Relaxed structures: P63/mmc MoTe2(0001) on P-3m1 MgO2H2(0001)

3 cells of MoTe2(0001) on 4 of MgO2H2(0001), with [01-10] along [11-20]; the film is strained by +1.6% and +1.6% in the plane and −1.1% along its normal. The learned potential PET-MAD placed the film on the substrate, for up to three pairs of terminations. DFT then relaxed up to 6 Å on each side of the interface, with the rest of the substrate held and the rest of the film rigid, and the same atoms of each slab alone.

The interface (32 H, 16 Mg, 12 Mo, 32 O and 24 Te atoms), relaxed in r2SCAN+rVV10:
116
Lattice="6.2395 0 0 -3.1197 5.4035 0 0 0 60.48" pbc="T T F"
H 1.571 0.891 7.765
H 4.691 0.891 7.765
H 0.011 3.593 7.765
H 3.131 3.593 7.765
O 1.565 0.896 8.72
O 4.685 0.896 8.72
O 0.005 3.598 8.72
O 3.125 3.598 8.72
Mg -1.555 2.698 9.744
Mg 1.565 2.698 9.744
Mg -3.115 5.399 9.744
Mg 0.005 5.399 9.744
O 0.007 1.796 10.79
O 3.126 1.796 10.79
O -1.553 4.498 10.79
O 1.567 4.498 10.79
H 0.002 1.798 11.749
H 3.122 1.798 11.749
H -1.558 4.5 11.749
H 1.562 4.5 11.749
H 1.56 0.901 12.37
H 4.68 0.901 12.37
H 0 3.602 12.37
H 3.12 3.602 12.37
O 1.56 0.901 13.335
O 4.68 0.901 13.335
O 0 3.602 13.335
O 3.12 3.602 13.335
Mg 0 0 14.373
Mg 3.12 0 14.373
Mg -1.56 2.702 14.373
Mg 1.56 2.702 14.373
O 0 1.801 15.41
O 3.12 1.801 15.41
O -1.56 4.503 15.41
O 1.56 4.503 15.41
H 0 1.801 16.375
H 3.12 1.801 16.375
H -1.56 4.503 16.375
H 1.56 4.503 16.375
H 1.56 0.901 16.944
H 4.68 0.901 16.944
H 0 3.602 16.944
H 3.12 3.602 16.944
O 1.56 0.901 17.909
O 4.68 0.901 17.909
O 0 3.602 17.909
O 3.12 3.602 17.909
Mg 0 0 18.946
Mg 3.12 0 18.946
Mg -1.56 2.702 18.946
Mg 1.56 2.702 18.946
O 0 1.801 19.984
O 3.12 1.801 19.984
O -1.56 4.503 19.984
O 1.56 4.503 19.984
H -0.004 1.802 20.945
H 3.119 1.802 20.945
H -1.558 4.507 20.945
H 1.563 4.499 20.945
H 1.564 0.902 21.561
H 4.671 0.895 21.562
H 0.001 3.61 21.561
H 3.126 3.602 21.562
O 1.565 0.9 22.522
O 4.678 0.9 22.523
O 0.002 3.606 22.522
O 3.121 3.602 22.523
Mg 0.002 0 23.563
Mg 3.123 0.001 23.571
Mg -1.559 2.703 23.564
Mg 1.56 2.701 23.563
O -0.004 1.8 24.578
O 3.119 1.804 24.6
O -1.554 4.506 24.596
O 1.565 4.5 24.598
H 0.004 1.803 25.534
H 3.114 1.806 25.557
H -1.565 4.5 25.553
H 1.562 4.504 25.554
Te 3.545 0.127 28.161
Te 0.428 1.93 28.183
Te 3.544 3.731 28.162
Mo 5.62 0.121 29.939
Mo 2.516 1.929 29.939
Mo -0.619 3.739 29.939
Te 3.546 0.128 31.716
Te 0.426 1.929 31.706
Te 3.545 3.731 31.716
Te 5.626 0.127 35.186
Te 2.506 1.929 35.186
Te -0.614 3.73 35.186
Mo 3.543 0.126 36.964
Mo 0.423 1.927 36.964
Mo 3.543 3.728 36.964
Te 5.624 0.125 38.742
Te 2.504 1.927 38.742
Te -0.616 3.728 38.742
Te 3.551 0.127 42.232
Te 0.431 1.928 42.232
Te 3.551 3.729 42.232
Mo 5.632 0.127 44.01
Mo 2.513 1.928 44.01
Mo -0.607 3.729 44.01
Te 3.552 0.123 45.787
Te 0.432 1.924 45.787
Te 3.552 3.725 45.787
Te 5.638 0.121 49.199
Te 2.518 1.923 49.199
Te -0.602 3.724 49.199
Mo 3.553 0.119 50.974
Mo 0.433 1.92 50.974
Mo 3.553 3.722 50.974
Te 5.636 0.119 52.747
Te 2.516 1.92 52.747
Te -0.604 3.721 52.747

The strained slab of P63/mmc MoTe2(0001) alone (12 Mo and 24 Te atoms), relaxed in r2SCAN+rVV10:
36
Lattice="6.2395 0 0 -3.1197 5.4035 0 0 0 38.4" pbc="T T F"
Te 3.565 0.13 6.951
Te 0.445 1.93 6.951
Te 3.565 3.732 6.952
Mo 5.644 0.133 8.725
Mo 2.524 1.934 8.725
Mo -0.596 3.735 8.726
Te 3.564 0.133 10.5
Te 0.444 1.934 10.5
Te 3.562 3.735 10.501
Te 5.645 0.127 13.889
Te 2.525 1.928 13.889
Te -0.594 3.729 13.889
Mo 3.562 0.126 15.666
Mo 0.442 1.927 15.666
Mo 3.562 3.728 15.666
Te 5.643 0.125 17.444
Te 2.523 1.926 17.444
Te -0.596 3.728 17.444
Te 3.57 0.127 20.934
Te 0.45 1.928 20.934
Te 3.57 3.729 20.934
Mo 5.652 0.126 22.712
Mo 2.532 1.927 22.712
Mo -0.588 3.729 22.712
Te 3.571 0.123 24.489
Te 0.451 1.924 24.489
Te 3.571 3.725 24.489
Te 5.657 0.121 27.902
Te 2.537 1.923 27.902
Te -0.583 3.724 27.902
Mo 3.572 0.119 29.676
Mo 0.452 1.92 29.676
Mo 3.572 3.721 29.676
Te 5.655 0.118 31.449
Te 2.535 1.92 31.449
Te -0.585 3.721 31.449
